Relaxed surfaces of SrPdSi (P213)

Miller indices refer to the conventional cell with roughly a = 6.5 Å. A slab's termination, or an adsorbate's site, needn't be the most stable one. Unless it was free, the lattice is the bulk crystal's, which may come from another functional.

A (110) slab (12 Pd, 12 Si and 12 Sr atoms), relaxed in r2SCAN:
36
Lattice="6.5266 0 0 0 9.23 0 0 0 29.3451" pbc="T T F"
Sr 0.777 0.143 7.969
Sr 2.581 5.692 8.92
Pd 4.297 8.365 9.023
Si 0.574 3.102 9.071
Si 5.974 6.885 9.594
Pd 5.502 4.604 9.758
Pd 2.322 2.279 10.351
Si 2.673 9.193 10.465
Sr 5.673 1.115 11.204
Si 3.871 3.811 11.243
Pd 0.996 7.707 11.185
Sr 0.771 4.577 12.302
Sr 4.047 6.911 12.412
Sr 2.461 1.198 13.497
Si 0.554 7.725 13.499
Pd 4.281 3.783 13.558
Si 5.915 2.288 14.331
Pd 5.469 9.211 14.36
Si 2.652 4.635 15.014
Pd 2.206 6.942 14.985
Pd 1.018 3.14 15.787
Sr 5.724 5.725 15.848
Si 3.818 8.427 15.847
Sr 0.783 0.012 16.933
Sr 4.034 2.346 17.044
Si 0.607 3.112 18.102
Sr 2.41 5.808 18.141
Pd 4.259 8.446 18.16
Si 5.936 6.959 18.88
Pd 5.585 4.644 18.994
Pd 2.238 2.319 19.587
Si 2.711 0.037 19.751
Si 3.838 3.82 20.274
Pd 1.034 7.787 20.323
Sr 5.845 1.231 20.425
Sr 4.041 6.779 21.376

A (201) slab (16 Pd, 16 Si and 16 Sr atoms), relaxed in r2SCAN:
48
Lattice="6.5266 0 0 0 14.5939 0 0 0 26.5471" pbc="T T F"
Pd 4.258 0.102 8.045
Pd 2.588 3.345 8.305
Si 3.951 5.23 8.464
Sr 4.045 8.468 8.636
Sr 2.401 12.231 8.573
Si 2.351 1.124 8.852
Sr 5.792 2.536 9.048
Si 5.796 13.263 9.001
Sr 0.873 6.167 9.207
Si 0.658 9.453 9.257
Pd 5.521 11.082 9.66
Pd 0.837 14.587 10.164
Pd 4.391 5.879 10.648
Pd 2.273 9.252 10.974
Si 3.872 10.954 11.344
Sr 2.455 3.358 11.405
Sr 3.981 14.273 11.531
Si 5.972 4.628 11.83
Si 2.715 7.08 11.768
Sr 5.814 8.379 12.173
Sr 0.767 12.01 12.169
Si 0.533 0.76 12.358
Pd 5.456 2.456 12.561
Pd 1.049 5.916 12.976
Pd 4.312 11.596 13.571
Pd 2.192 0.462 13.986
Si 3.796 2.159 14.19
Sr 4.03 5.502 14.378
Sr 2.551 9.134 14.375
Si 2.709 12.885 14.717
Si 5.978 10.432 14.779
Sr 0.717 3.24 15.016
Sr 5.719 14.155 15.142
Si 0.609 6.559 15.203
Pd 5.536 8.261 15.574
Pd 1.128 11.634 15.899
Pd 4.1 2.926 16.383
Pd 2.258 6.431 16.887
Si 3.922 8.06 17.29
Sr 4.136 11.345 17.341
Sr 2.529 0.383 17.499
Si 2.533 4.25 17.546
Si 5.615 1.795 17.695
Sr 0.782 9.044 17.911
Sr 5.665 5.282 17.974
Si 0.688 12.283 18.083
Pd 5.851 14.168 18.242
Pd 0.995 2.817 18.502

A (210) slab (16 Pd, 16 Si and 16 Sr atoms), relaxed in r2SCAN:
48
Lattice="6.5266 0 0 0 14.5939 0 0 0 26.5596" pbc="T T F"
Si 0.714 11.02 7.973
Si 2.534 7.496 8.272
Sr 2.659 13.51 8.508
Sr 0.777 2.545 8.559
Pd 1.038 5.775 8.608
Pd 2.36 9.73 8.82
Sr 5.709 8.358 9.047
Pd 5.544 12.172 8.963
Pd 4.333 1.43 9.404
Sr 3.974 4.723 9.379
Si 5.996 14.387 9.561
Si 3.908 10.943 10.116
Si 0.453 5.085 10.698
Si 2.676 1.746 10.991
Pd 1.048 0.071 11.284
Sr 0.784 11.317 11.387
Sr 2.451 7.711 11.514
Pd 2.197 3.91 11.784
Pd 5.422 6.312 11.934
Sr 5.692 2.494 12.205
Sr 4.047 13.504 12.207
Pd 4.284 10.165 12.303
Si 5.902 8.505 12.601
Si 3.812 5.048 13.092
Si 0.549 13.924 13.468
Si 2.639 10.467 13.959
Pd 1.021 8.807 14.257
Sr 2.428 1.885 14.354
Sr 0.784 5.469 14.353
Pd 2.159 12.661 14.625
Pd 5.46 0.468 14.775
Sr 5.715 11.261 15.046
Sr 4.047 7.656 15.173
Pd 4.311 4.307 15.275
Si 5.94 2.632 15.568
Si 3.716 13.887 15.861
Si 0.644 8.029 16.443
Si 2.733 4.585 16.999
Pd 1.07 2.949 17.155
Sr 0.711 14.249 17.18
Sr 2.445 10.614 17.512
Pd 2.281 6.8 17.597
Pd 5.623 9.242 17.74
Sr 4.04 1.833 18
Pd 4.301 13.197 17.952
Sr 5.922 5.462 18.052
Si 5.798 11.476 18.287
Si 3.977 7.952 18.586

A (100) slab (8 Pd, 8 Si and 8 Sr atoms), relaxed in r2SCAN:
24
Lattice="6.5266 0 0 0 6.5266 0 0 0 27.2726" pbc="T T F"
Pd 4.345 1.208 7.832
Sr 5.806 3.916 7.925
Si 2.677 2.767 8.251
Si 5.949 0.527 9.319
Sr 2.5 5.796 9.482
Pd 1.011 2.219 9.779
Pd 5.48 5.452 10.958
Sr 4.042 2.479 11.238
Si 0.572 3.823 11.431
Si 3.838 5.938 12.568
Sr 0.777 0.756 12.768
Pd 2.227 4.278 13.036
Pd 4.299 1.015 14.237
Sr 5.75 4.019 14.505
Si 2.689 2.675 14.705
Si 5.954 0.56 15.841
Sr 2.484 5.743 16.034
Pd 1.047 2.189 16.314
Pd 5.515 5.483 17.494
Sr 4.027 2.532 17.79
Si 0.577 3.79 17.953
Si 3.85 6.03 19.022
Sr 0.721 0.652 19.347
Pd 2.182 4.472 19.441

A (502) slab (36 Pd, 36 Si and 36 Sr atoms), relaxed in r2SCAN:
108
Lattice="6.5266 0 0 0 35.1468 0 0 0 26.6501" pbc="T T F"
Sr 2.407 3.944 7.841
Sr 4.053 0.213 8.099
Si 5.798 5.026 8.062
Pd 4.274 26.997 8.198
Pd 2.61 30.225 8.199
Si 3.954 32.127 8.221
Si 0.643 1.275 8.669
Pd 5.491 2.907 8.89
Si 2.373 28.067 8.948
Sr 0.89 33.141 8.89
Sr 2.42 24.591 8.959
Sr 5.815 29.495 9.015
Pd 0.792 6.346 9.195
Sr 4.088 20.868 9.33
Si 5.814 25.665 9.285
Pd 2.62 15.739 9.42
Si 3.994 17.627 9.419
Pd 4.266 12.493 9.451
Si 0.692 21.888 9.877
Sr 2.364 10.002 10.039
Si 2.344 13.567 10.133
Sr 0.917 18.607 10.087
Pd 5.554 23.551 10.139
Sr 5.811 14.998 10.254
Pd 4.413 32.959 10.338
Pd 2.304 1.208 10.365
Pd 0.857 27.067 10.356
Sr 4 6.271 10.518
Si 5.758 11.072 10.479
Si 3.898 2.941 10.632
Si 0.656 7.432 11.232
Sr 2.482 30.515 11.295
Sr 0.815 4.066 11.353
Pd 5.422 8.998 11.386
Si 2.743 34.259 11.354
Pd 0.808 12.5 11.472
Pd 4.431 18.434 11.542
Pd 2.31 21.828 11.6
Si 5.997 31.817 11.621
Sr 5.845 0.437 11.656
Sr 4.009 26.867 11.737
Si 3.908 23.554 11.828
Sr 2.491 15.971 12.524
Si 0.559 28.009 12.48
Pd 5.484 29.716 12.526
Si 2.763 19.73 12.564
Sr 0.796 24.668 12.569
Pd 1.077 33.194 12.65
Pd 4.361 3.754 12.791
Si 6.02 17.296 12.823
Pd 2.24 7.239 12.948
Sr 3.925 12.32 12.9
Sr 5.852 21.055 12.869
Si 3.781 8.99 13.047
Si 0.517 13.431 13.603
Pd 5.503 15.182 13.702
Sr 2.589 1.366 13.781
Si 2.757 5.125 13.827
Sr 0.662 10.102 13.75
Pd 1.098 18.667 13.859
Pd 4.34 24.374 14
Si 6.026 2.692 14.086
Sr 5.754 6.451 14.126
Pd 2.221 27.852 14.125
Sr 4.059 32.9 14.081
Si 3.822 29.559 14.17
Si 0.645 34.014 14.822
Sr 0.745 30.701 14.913
Pd 5.574 0.594 15.05
Sr 2.582 21.984 14.994
Si 2.734 25.751 15.029
Pd 1.168 3.987 15.108
Pd 4.071 9.921 15.178
Pd 2.158 13.423 15.264
Sr 4.079 18.355 15.297
Si 6.007 23.309 15.296
Si 3.92 14.989 15.418
Sr 5.745 27.053 15.355
Si 0.635 19.48 16.018
Sr 0.736 16.15 16.132
Si 2.495 11.349 16.171
Pd 5.567 21.213 16.285
Pd 1.15 24.609 16.312
Pd 4.12 30.501 16.295
Sr 2.547 7.423 16.396
Si 5.607 8.854 16.517
Pd 2.291 34.017 16.511
Sr 4.181 3.815 16.564
Sr 5.627 12.419 16.611
Si 3.955 0.533 16.773
Si 0.731 4.794 17.231
Pd 5.884 6.682 17.23
Pd 1.003 9.928 17.199
Sr 0.825 1.554 17.32
Si 2.551 31.904 17.365
Pd 4.055 16.075 17.455
Sr 2.552 28.073 17.635
Si 5.637 29.501 17.702
Sr 5.683 32.977 17.691
Pd 2.228 19.514 17.76
Sr 4.153 24.427 17.76
Si 3.906 21.146 17.981
Si 0.69 25.441 18.429
Pd 5.874 27.343 18.451
Pd 1.01 30.571 18.452
Si 2.535 17.395 18.589
Sr 0.789 22.208 18.551
Sr 5.67 18.477 18.809

A (221) slab (20 Pd, 20 Si and 20 Sr atoms), relaxed in r2SCAN with the first 21 atoms held:
60
Lattice="9.23 0 0 4.615 13.845 0 0 0 26.4327" pbc="T T F"
Sr 3.511 2.341 11.599
Pd 2.307 5.45 11.813
Si 4.615 5.882 11.986
Si 10.722 10.543 12.051
Sr 6.922 0.335 12.166
Pd 6.088 4.058 12.206
Pd 9.23 8.739 12.299
Si 6.922 9.184 12.435
Sr 8.026 12.34 12.687
Si 10.045 6.697 13.139
Sr 9.23 3.445 13.16
Pd 0.835 0.213 13.294
Sr 3.511 8.494 13.774
Pd 11.537 11.603 13.988
Si 6.107 2.851 14.227
Si 4.615 12.035 14.162
Sr 6.922 6.488 14.342
Pd 6.088 10.212 14.382
Pd 4.615 1.047 14.474
Si 2.307 1.492 14.611
Sr 3.411 4.648 14.862
Pd 4.645 10.135 7.939
Si 5.861 12.034 7.986
Sr 7.945 0.212 8.373
Si 11.681 10.672 8.355
Si 5.553 8.172 8.822
Sr 4.615 4.939 8.89
Pd 5.409 1.778 9.244
Sr 8.185 10.22 9.283
Pd 6.839 13.324 9.577
Si 9.163 13.521 9.786
Si 1.522 4.483 9.854
Sr 11.672 7.983 10.03
Pd 9.305 2.672 10.088
Pd 10.72 11.799 10.082
Si 7.016 3.086 10.242
Sr 8.025 6.154 10.514
Si 0.763 0.631 10.995
Sr 4.663 11.169 11.013
Pd 5.512 7.869 11.131
Sr 9.203 9.572 15.305
Si 10.126 12.903 15.305
Pd 9.983 6.358 15.491
Sr 8.2 0.898 15.947
Pd 6.89 3.892 16.177
Si 6.067 9.066 16.43
Pd 1.563 2.625 16.511
Si 9.19 4.323 16.456
Sr 7.05 12.574 16.505
Si 11.566 7.729 16.608
Pd 4.61 7.234 16.7
Sr 12.616 10.683 17.182
Sr 4.651 1.927 17.398
Si 5.246 5.057 17.4
Pd 10.223 12.695 17.575
Pd 10.088 8.632 18.137
Sr 7.673 6.774 18.223
Pd 7.422 9.842 18.159
Sr 2.32 5.28 18.508
Si 9.481 10.81 18.626

A (211) slab (16 Pd, 16 Si and 16 Sr atoms), relaxed in r2SCAN with the first 24 atoms held:
48
Lattice="9.23 0 0 0 11.3044 0 0 0 25.1053" pbc="T T F"
Si 0.815 5.985 10.364
Sr 3.411 3.318 10.589
Pd 1.473 0.601 10.744
Pd 0 8.137 10.858
Pd 6.922 1.964 11.226
Sr 6.922 5.12 11.226
Si 6.922 8.422 11.226
Sr 4.615 10.854 11.168
Si 0 2.217 11.617
Si 1.492 9.753 11.697
Sr 3.511 7.086 11.921
Pd 0.835 4.369 12.076
Si 5.43 2.217 13.029
Sr 8.026 10.854 13.253
Pd 6.088 8.137 13.409
Pd 4.615 4.369 13.522
Sr 0 7.086 13.833
Sr 2.307 1.352 13.891
Si 2.307 4.654 13.891
Pd 2.307 9.501 13.891
Si 4.615 9.753 14.282
Si 6.107 5.985 14.361
Sr 8.126 3.318 14.586
Pd 5.45 0.601 14.741
Si 5.546 9.83 7.889
Sr 7.683 6.968 7.999
Pd 4.611 0.6 8.149
Pd 6.004 4.301 8.343
Sr 2.456 8.809 8.534
Si 2.329 0.763 8.597
Sr 0.042 3.228 8.553
Pd 2.267 5.68 8.651
Si 4.569 6.053 8.85
Si 6.161 2.092 9.036
Sr 8.195 10.868 9.311
Pd 5.421 8.152 9.473
Si 0.811 9.753 15.659
Sr 3.368 7.088 15.871
Pd 1.557 4.377 16.075
Pd 9.227 0.558 16.297
Pd 7.114 5.822 16.415
Si 6.926 0.855 16.496
Sr 4.694 3.406 16.455
Sr 7.075 8.897 16.586
Si 1.546 2.213 16.877
Si 0.148 5.974 16.991
Sr 3.334 10.91 17.162
Pd 0.81 8.159 17.341

A (421) slab (32 Pd, 32 Si and 32 Sr atoms), relaxed in r2SCAN with the first 40 atoms held:
96
Lattice="14.5939 0 0 5.8376 13.3755 0 0 0 27.0453" pbc="T T F"
Sr 2.57 2.444 11.363
Pd 6.303 6.295 11.429
Si 19.23 12.026 11.427
Pd 6.831 12.874 11.368
Sr 10.628 12.496 11.456
Pd 5.9 2.27 11.565
Sr 17.1 6.418 11.797
Sr 7.646 9.852 11.766
Pd 4.316 9.771 12.019
Si 13.821 10.64 11.973
Si 5.151 4.402 12.224
Si 8.499 6.689 12.182
Pd 9.75 2.046 12.792
Sr 11.326 4.992 12.787
Si 7.555 1.199 12.851
Sr 13.547 1.668 12.88
Pd 15.06 8.843 12.853
Pd 14.656 4.818 12.989
Sr 11.263 8.966 13.221
Sr 16.402 12.399 13.19
Pd 13.072 12.319 13.444
Si 7.983 13.188 13.397
Si 13.908 6.95 13.648
Si 17.255 9.236 13.606
Pd 3.912 4.594 14.217
Sr 5.489 7.539 14.212
Si 1.717 3.746 14.275
Sr 7.709 4.216 14.304
Pd 9.222 11.39 14.277
Pd 8.819 7.365 14.413
Sr 4.727 1.571 14.614
Sr 5.425 11.513 14.645
Si 10.902 2.36 14.821
Pd 1.397 1.491 14.868
Si 11.417 11.784 15.03
Si 8.07 9.498 15.073
Pd 12.669 7.142 15.641
Sr 14.245 10.087 15.636
Si 10.473 6.294 15.7
Sr 16.466 6.764 15.729
Si 2.107 2.949 8.043
Pd 3.442 1.207 8.54
Pd 3.954 7.894 8.62
Sr 5.54 10.815 8.635
Si 16.46 6.898 8.668
Sr 8.07 7.617 8.691
Sr 4.574 4.844 8.874
Sr 13.968 1.477 8.96
Pd 8.826 10.715 8.966
Pd 15.855 4.711 9.184
Si 10.695 5.473 9.244
Si 5.568 1.737 9.332
Si 7.947 12.839 9.343
Sr 14.136 13.306 9.933
Pd 12.038 3.75 10.015
Si 10.504 9.446 9.97
Sr 13.436 7.273 10.119
Sr 16.481 9.919 10.058
Pd 12.644 10.386 10.053
Pd 17.542 13.063 10.222
Sr 8.292 3.811 10.418
Si 5.178 8.123 10.522
Si 10.93 1.823 10.746
Pd 10.199 7.222 10.678
Si 14.226 4.141 10.786
Pd 12.145 0.557 15.719
Pd 17.56 9.887 15.856
Sr 13.529 4.071 16.001
Sr 8.291 0.711 16.174
Si 5.041 4.908 16.248
Pd 10.205 4.042 16.328
Si 14.385 0.851 16.431
Si 16.859 12.031 16.514
Pd 6.752 9.7 16.975
Sr 8.467 12.591 17.027
Sr 10.689 9.322 17.124
Pd 6.301 3.179 17.224
Si 4.591 8.828 17.19
Pd 11.714 12.432 17.256
Sr 7.483 6.685 17.481
Sr 2.538 3.191 17.695
Pd 4.276 6.57 17.724
Si 13.776 7.459 17.659
Si 5.2 1.207 17.774
Si 8.511 3.594 17.842
Pd 15.526 12.075 18.375
Sr 11.273 1.663 18.462
Sr 19.353 11.771 18.506
Pd 14.489 1.514 18.603
Si 13.301 11.376 18.596
Pd 14.912 5.668 18.651
Sr 11.418 5.693 18.836
Sr 16.237 9.157 18.973
Si 17.1 6.081 19.055
Pd 13.124 9.132 19.107
Si 13.864 3.652 19.197
